Relaxed crystal structures

Sr(OH)F (P21/m), relaxed in r2SCAN:
{"group": "P2_1/m", "cell": {"a": 6.424, "b": 3.923, "c": 4.556, "beta": 107.95}, "sites": [["Sr", "2e", 0.2182, 0.25, 0.3336], ["F", "2e", 0.0435, 0.25, 0.756], ["O", "2e", 0.567, 0.25, 0.7696], ["H", "2e", 0.5668, 0.25, 0.9805]]}
